Relaxed crystal structures

Ca2TeSe (R3m), relaxed in r2SCAN+rVV10:
{"group": "R3m", "cell": {"a": 4.772, "c": 23.709}, "sites": [["Ca", "3a", 0, 0, 0], ["Ca", "3a", 0, 0, 0.4877], ["Te", "3a", 0, 0, 0.616], ["Se", "3a", 0, 0, 0.1194]]}

Ca2TeS (R3m), relaxed in r2SCAN+rVV10:
{"group": "R3m", "cell": {"a": 4.645, "c": 23.458}, "sites": [["Ca", "3a", 0, 0, 0], ["Ca", "3a", 0, 0, 0.4816], ["Te", "3a", 0, 0, 0.611], ["S", "3a", 0, 0, 0.1155]]}

Zn2TeS (R3m), relaxed in r2SCAN+rVV10:
{"group": "R3m", "cell": {"a": 4.056, "c": 19.889}, "sites": [["Zn", "3a", 0, 0, 0], ["Zn", "3a", 0, 0, 0.4822], ["Te", "3a", 0, 0, 0.6143], ["S", "3a", 0, 0, 0.1163]]}
